Relaxed structures: P42/mnm V8N(100) on R-3c LaAlO3(11-20)

3 cells of V8N(100) on 2 of LaAlO3(11-20), with [001] along [1-102]; the film is strained by +4.3% and +0.7% in the plane and −2.6% along its normal. The learned potential PET-MAD placed the film on the substrate, for up to three pairs of terminations. DFT then relaxed up to 6 Å on each side of the interface, with the rest of the substrate held and the rest of the film rigid, and the same atoms of each slab alone.

The strained slab of P42/mnm V8N(100) alone (9 N and 72 V atoms), relaxed in r2SCAN+rVV10:
81
Lattice="5.3191 7.5582 0 -5.3598 7.5582 0 0 0 25.6" pbc="T T F"
V -0.221 2.747 7.204
V 1.552 5.266 7.204
V 3.325 7.786 7.204
V -4.944 7.977 7.67
V -2.344 8.026 7.678
V -3.17 10.496 7.67
V -0.571 10.545 7.678
V -1.397 13.015 7.67
V 1.203 13.065 7.678
V -1.445 5.494 7.841
V 0.328 8.014 7.841
V 2.101 10.533 7.841
N -1.365 3.558 8.456
N 0.408 6.077 8.456
N 2.182 8.596 8.456
V 0.307 4.267 9.497
V 2.08 6.786 9.497
V 3.853 9.305 9.497
V -3.257 6.781 9.646
V -4.113 9.275 9.577
V -1.484 9.3 9.646
V -2.34 11.795 9.577
V 0.289 11.82 9.646
V -0.567 14.314 9.577
V -2.469 4.338 9.89
V -0.696 6.857 9.89
V 1.077 9.376 9.89
V 0.18 0.582 11.479
V 1.953 3.102 11.479
V 3.726 5.621 11.479
V -0.564 2.993 11.748
V 1.209 5.513 11.748
V 2.982 8.032 11.748
V -1.387 5.461 11.848
V 0.385 7.98 11.848
V 2.159 10.5 11.848
V -2.362 8.046 11.863
V -0.589 10.566 11.863
V 1.184 13.085 11.863
N -4.06 7.355 12.802
N -2.287 9.875 12.802
N -0.514 12.394 12.802
V -3.966 9.17 13.75
V -2.193 11.689 13.75
V -0.42 14.209 13.75
V 0.412 4.19 13.763
V 2.185 6.71 13.763
V 3.958 9.229 13.763
V -2.194 4.154 13.893
V -0.421 6.674 13.893
V 1.352 9.193 13.893
V -2.922 6.556 14.111
V -1.149 9.075 14.111
V 0.624 11.595 14.111
V -0.315 2.819 15.711
V 1.458 5.338 15.711
V 3.231 7.858 15.711
V -4.875 7.928 15.91
V -3.102 10.448 15.91
V -1.329 12.967 15.91
V -2.235 7.951 16.008
V -0.462 10.47 16.008
V 1.311 12.99 16.008
V -1.305 5.403 16.151
V 0.468 7.922 16.151
V 2.241 10.441 16.151
N -1.396 3.581 17.217
N 0.377 6.1 17.217
N 2.15 8.62 17.217
V 0.479 4.143 17.72
V 2.252 6.662 17.72
V 4.025 9.182 17.72
V -3.255 6.779 17.947
V -4.015 9.204 17.864
V -1.482 9.298 17.947
V -2.242 11.723 17.864
V 0.291 11.818 17.947
V -0.469 14.243 17.864
V -2.657 4.469 18.316
V -0.884 6.989 18.316
V 0.889 9.508 18.316

The interface (28 Al, 28 La, 9 N, 84 O and 72 V atoms), relaxed in r2SCAN+rVV10:
221
Lattice="5.3191 7.5582 0 -5.3598 7.5582 0 0 0 44.8" pbc="T T F"
O 1.663 3.761 7.185
O -1.699 7.576 7.188
O 3.64 7.576 7.188
O 1.642 11.319 7.185
La -2.687 5.672 8.111
O -0.013 5.671 8.092
La 2.653 5.672 8.111
O -0.034 13.23 8.092
O -0.005 1.888 8.216
La -2.697 9.449 8.153
O -0.025 9.446 8.216
La 2.642 9.449 8.153
Al 0.2 3.797 8.278
Al -0.233 7.542 8.279
Al 5.107 7.542 8.279
Al 0.18 11.356 8.278
O -1.448 3.825 9.288
O -3.925 7.513 9.297
O 1.415 7.513 9.297
O -1.469 11.383 9.288
O 1.177 3.83 9.788
O -1.211 7.504 9.788
O 4.129 7.504 9.788
O 1.157 11.388 9.788
O -2.693 9.448 10.772
O 2.646 9.448 10.772
La -0.005 1.89 10.879
La -0.015 5.671 10.899
Al -2.693 7.565 10.876
Al 2.647 7.565 10.876
La -0.025 9.449 10.879
Al -2.698 11.329 10.875
Al 2.641 11.329 10.875
La -0.035 13.229 10.899
O -2.686 5.668 10.967
O 2.654 5.668 10.967
O -1.229 3.7 12.09
O -4.14 7.638 12.092
O 1.199 7.638 12.092
O -1.25 11.258 12.09
O 1.455 3.691 12.358
O -1.487 7.644 12.357
O 3.853 7.644 12.357
O 1.435 11.249 12.358
O -0.015 5.669 13.402
O -0.036 13.227 13.402
Al 0 0 13.553
Al -0.01 3.779 13.553
La -2.685 5.669 13.553
La 2.654 5.669 13.553
Al -0.02 7.558 13.553
La -2.695 9.448 13.553
La 2.644 9.448 13.553
Al -0.03 11.337 13.553
O -0.005 1.89 13.703
O -0.025 9.448 13.703
O -1.42 3.885 14.815
O -3.95 7.452 14.815
O 1.39 7.452 14.815
O -1.441 11.444 14.815
O 1.249 3.885 14.965
O -1.28 7.452 14.965
O 4.06 7.452 14.965
O 1.229 11.444 14.965
O -2.695 9.448 16.077
O 2.644 9.448 16.077
La -0.005 1.89 16.228
Al -2.68 3.779 16.228
Al 2.659 3.779 16.228
La -0.015 5.669 16.228
Al -2.69 7.558 16.228
Al 2.649 7.558 16.228
La -0.025 9.448 16.228
La -0.036 13.227 16.228
O -2.685 5.669 16.378
O 2.654 5.669 16.378
O -1.27 3.673 17.49
O -4.1 7.665 17.49
O 1.239 7.665 17.49
O -1.29 11.231 17.49
O 1.4 3.673 17.64
O -1.431 7.665 17.64
O 3.909 7.665 17.64
O 1.38 11.231 17.64
O -0.015 5.669 18.752
O -0.036 13.227 18.752
Al 0 0 18.902
Al -0.01 3.779 18.902
La -2.685 5.669 18.902
La 2.654 5.669 18.902
Al -0.02 7.558 18.902
La -2.695 9.448 18.902
La 2.644 9.448 18.902
Al -0.03 11.337 18.902
O -0.005 1.89 19.053
O -0.025 9.448 19.053
O -3.939 7.46 20.143
O -1.449 11.432 20.148
O -1.41 3.856 20.182
O 1.388 7.471 20.169
O 1.241 3.87 20.327
O -1.27 7.474 20.321
O 4.071 7.481 20.331
O 1.219 11.43 20.329
O -2.701 9.448 21.446
O 2.625 9.456 21.448
Al -2.692 7.545 21.548
La -0.021 1.909 21.586
Al -2.677 3.777 21.588
Al 2.662 3.793 21.562
O -2.663 5.659 21.642
La -0.018 5.671 21.589
Al 2.647 7.571 21.58
La -0.006 9.44 21.593
La -0.045 13.216 21.562
O 2.657 5.679 21.65
O -4.111 7.615 22.798
O -1.288 11.29 22.809
O -1.273 3.664 22.91
O 1.257 7.616 22.87
O 1.399 3.715 23.029
O -1.44 7.601 23.006
O 3.891 7.668 23.026
O 1.394 11.324 23.032
O -0.015 5.679 24.094
La -2.643 9.442 24.144
O -0.082 13.252 24.132
La -2.668 5.67 24.184
La 2.566 5.721 24.185
O -0.026 9.46 24.206
Al -0.055 11.361 24.24
Al -0.026 15.088 24.181
Al -0.011 3.79 24.341
Al -0.004 7.564 24.289
La 2.624 9.477 24.343
O 0.052 1.843 24.425
O -3.714 7.46 25.491
O -1.53 11.536 25.489
O -1.555 4.055 25.635
O 1.439 7.515 25.649
V 0.433 1.055 26.557
V -1.15 13.269 26.674
V -2.981 10.932 26.762
V -1.415 5.895 27.039
V -4.162 6.143 27.014
V -2.352 8.364 26.972
V 0.226 8.45 26.986
V -0.381 10.846 27.008
V 2.114 11.167 27.006
V -0.505 3.464 27.158
V 1.265 5.927 27.193
V 3 8.411 27.198
N 3.052 6.54 27.921
N -0.627 1.603 27.995
N 1.2 4.108 28.026
V 1.122 2.258 28.948
V 2.945 4.75 28.941
V -3.284 7.273 28.931
V 4.689 7.31 28.919
V -2.448 4.781 29.038
V -0.655 7.277 29.045
V -1.468 9.725 28.951
V 1.131 9.778 29.038
V 0.282 12.245 28.953
V 1.904 7.355 29.317
V 3.618 9.935 29.347
V 0.096 4.879 29.368
V -2.579 8.637 30.868
V -0.816 11.148 30.886
V 0.955 13.674 30.872
V 0.258 0.973 31.166
V 2.036 3.479 31.177
V 3.808 6.001 31.164
V -0.578 3.451 31.287
V -1.55 6.03 31.283
V 1.208 5.979 31.273
V 0.225 8.545 31.27
V 2.966 8.479 31.258
V 1.977 11.074 31.267
N -3.25 5.337 32.215
N -1.477 7.856 32.215
N 0.296 10.376 32.215
V 1.222 2.172 33.176
V 2.995 4.691 33.176
V -3.156 7.152 33.163
V 4.768 7.211 33.176
V -1.383 9.671 33.163
V 0.39 12.19 33.163
V -1.384 2.136 33.306
V 0.389 4.656 33.306
V 2.162 7.175 33.306
V -2.112 4.537 33.525
V -0.339 7.057 33.525
V 1.434 9.576 33.525
V 0.495 0.801 35.125
V 2.268 3.32 35.125
V 4.041 5.84 35.125
V -4.065 5.91 35.323
V -2.292 8.429 35.323
V -0.519 10.949 35.323
V -1.425 5.933 35.421
V 0.348 8.452 35.421
V 2.121 10.971 35.421
V -0.495 3.384 35.564
V 1.278 5.904 35.564
V 3.051 8.423 35.564
N -0.586 1.563 36.63
N 1.187 4.082 36.63
N 2.96 6.601 36.63
V 1.289 2.124 37.133
V 3.062 4.644 37.133
V 4.835 7.163 37.133
V -3.204 7.186 37.278
V -1.432 9.705 37.278
V 0.342 12.225 37.278
V -2.445 4.761 37.36
V -0.672 7.28 37.36
V 1.101 9.799 37.36
V -0.074 4.97 37.729
V 1.699 7.49 37.729
V 3.472 10.009 37.729

The interface (28 Al, 28 La, 9 N, 84 O and 72 V atoms), relaxed in r2SCAN+rVV10:
221
Lattice="5.3191 7.5582 0 -5.3598 7.5582 0 0 0 44.8" pbc="T T F"
O -1.704 3.759 7.178
O -3.671 7.579 7.176
O 1.669 7.579 7.176
O -1.724 11.317 7.178
La -2.686 5.67 8.117
O -0.015 5.668 8.071
La 2.654 5.67 8.117
O -0.036 13.226 8.071
O -0.003 1.89 8.204
O -0.024 9.448 8.204
La -2.694 9.451 8.161
La 2.645 9.451 8.161
Al -0.229 3.799 8.265
Al -5.141 7.539 8.265
Al 0.199 7.539 8.265
Al -0.25 11.357 8.265
O 1.404 3.832 9.33
O -1.435 7.505 9.325
O 3.905 7.505 9.325
O 1.383 11.39 9.33
O -1.219 3.844 9.755
O -4.151 7.489 9.753
O 1.188 7.489 9.753
O -1.239 11.403 9.755
O -2.695 9.447 10.763
O 2.645 9.447 10.763
La -0.006 1.892 10.885
Al -2.665 3.772 10.881
La -0.016 5.67 10.899
Al -2.705 7.566 10.88
Al 2.634 7.566 10.88
La -0.026 9.45 10.885
Al -2.685 11.33 10.881
La -0.036 13.229 10.899
O -2.683 5.67 10.986
O 2.656 5.67 10.986
O 1.286 3.697 12.176
O -1.315 7.64 12.173
O 4.024 7.64 12.173
O 1.266 11.255 12.176
O -1.396 3.671 12.282
O -3.972 7.663 12.283
O 1.367 7.663 12.283
O -1.417 11.23 12.282
O -0.015 5.669 13.408
O -0.036 13.227 13.408
Al 0 0 13.558
Al -0.01 3.779 13.558
La -2.685 5.669 13.558
La 2.654 5.669 13.558
Al -0.02 7.558 13.558
La -2.695 9.448 13.558
La 2.644 9.448 13.558
Al -0.03 11.337 13.558
O -0.005 1.89 13.709
O -0.025 9.448 13.709
O -1.42 3.885 14.82
O -3.95 7.452 14.82
O 1.39 7.452 14.82
O -1.441 11.444 14.82
O 1.249 3.885 14.971
O -1.28 7.452 14.971
O 4.06 7.452 14.971
O 1.229 11.444 14.971
O -2.695 9.448 16.082
O 2.644 9.448 16.082
La -0.005 1.89 16.233
Al -2.68 3.779 16.233
Al 2.659 3.779 16.233
La -0.015 5.669 16.233
Al -2.69 7.558 16.233
Al 2.649 7.558 16.233
La -0.025 9.448 16.233
La -0.036 13.227 16.233
O -2.685 5.669 16.383
O 2.654 5.669 16.383
O -1.27 3.673 17.495
O -4.1 7.665 17.495
O 1.239 7.665 17.495
O -1.29 11.231 17.495
O 1.4 3.673 17.646
O -1.431 7.665 17.646
O 3.909 7.665 17.646
O 1.38 11.231 17.646
O -0.015 5.669 18.757
O -0.036 13.227 18.757
Al 0 0 18.908
Al -0.01 3.779 18.908
La -2.685 5.669 18.908
La 2.654 5.669 18.908
Al -0.02 7.558 18.908
La -2.695 9.448 18.908
La 2.644 9.448 18.908
Al -0.03 11.337 18.908
O -0.005 1.89 19.058
O -0.025 9.448 19.058
O -1.371 3.862 20.215
O -3.996 7.487 20.219
O 1.342 7.495 20.226
O -1.394 11.428 20.226
O 1.287 3.864 20.277
O -1.324 7.475 20.261
O 4.031 7.456 20.292
O 1.273 11.407 20.261
O 2.691 9.438 21.475
O -2.696 9.456 21.48
La -0.004 1.89 21.597
Al 2.639 3.813 21.585
O -2.701 5.664 21.617
La 0.002 5.663 21.592
Al -2.671 7.548 21.563
Al 2.672 7.541 21.593
La -0.038 9.44 21.559
Al 2.623 11.339 21.554
La -0.044 13.239 21.613
O 2.619 5.683 21.651
O 1.319 3.749 22.927
O -1.325 7.623 22.878
O 1.264 11.251 22.871
O -1.379 3.757 22.952
O 4.008 7.516 22.967
O -3.997 7.57 22.964
O 1.338 7.694 22.978
O -1.393 11.333 22.959
La -2.616 5.653 24.144
O 0.011 5.685 24.083
O -0.007 1.899 24.174
La 2.685 9.45 24.196
La -2.781 9.466 24.183
Al -0.008 11.304 24.204
Al -0.003 0.018 24.345
Al 0.026 3.772 24.298
La 2.632 5.693 24.323
Al -0.047 7.588 24.262
O 0.036 13.182 24.294
O -0.138 9.492 24.413
O -1.507 7.674 25.512
O 1.648 11.246 25.515
O 1.477 3.748 25.666
O 3.795 7.811 25.665
V -1.072 9.48 26.582
V 0.465 12.38 26.589
V -2.953 7.116 26.768
V -1.364 2.083 27.041
V -2.287 4.55 26.969
V 0.271 4.641 27.009
V -0.339 7.039 27.028
V 2.157 7.348 27.003
V 1.209 9.893 27.02
V 1.338 2.126 27.188
V 3.048 4.602 27.181
V 4.858 7.209 27.16
N -2.232 10.281 27.887
N -4.118 7.865 28.029
N -0.629 12.913 28.003
V -2.364 8.509 28.933
V 2.088 11.021 28.933
V -0.625 11.053 28.896
V -0.603 3.467 29.049
V -1.426 5.918 28.955
V -4.193 6.011 28.953
V 1.179 5.972 29.042
V 0.328 8.441 28.951
V 2.917 8.534 29.04
V 1.962 3.545 29.3
V 0.144 1.074 29.368
V 3.661 6.127 29.35
V -2.535 4.83 30.868
V -0.771 7.342 30.883
V 1 9.867 30.869
V -3.279 7.234 31.174
V -1.508 9.753 31.156
V 0.261 12.282 31.165
V -1.505 2.225 31.279
V 1.257 2.175 31.268
V 0.273 4.737 31.267
V 3.009 4.668 31.252
V 4.788 7.205 31.287
V 2.023 7.267 31.267
N -1.433 4.051 32.213
N 0.34 6.57 32.213
N 2.113 9.089 32.213
V -4.093 5.924 33.173
V -1.338 5.865 33.16
V -2.32 8.444 33.173
V 0.435 8.385 33.16
V 2.208 10.904 33.16
V -0.547 10.963 33.173
V 0.433 0.85 33.304
V 2.206 3.369 33.304
V 3.979 5.889 33.304
V -0.294 3.251 33.522
V 1.479 5.77 33.522
V 3.252 8.29 33.522
V -3.047 7.073 35.122
V -1.274 9.592 35.122
V 0.499 12.112 35.122
V -2.248 4.624 35.321
V -0.475 7.143 35.321
V 1.298 9.662 35.321
V -1.381 2.127 35.419
V 0.392 4.646 35.419
V 2.165 7.166 35.419
V 1.322 2.098 35.562
V 3.095 4.617 35.562
V 4.868 7.137 35.562
N -4.128 7.834 36.628
N -2.355 10.354 36.628
N -0.582 12.873 36.628
V -4.026 5.877 37.131
V -2.253 8.396 37.131
V -0.48 10.916 37.131
V -1.387 5.899 37.275
V 0.386 8.419 37.275
V 2.159 10.938 37.275
V -0.627 3.474 37.358
V 1.146 5.994 37.358
V 2.919 8.513 37.358
V -0.03 1.165 37.726
V 1.743 3.684 37.726
V 3.517 6.203 37.726
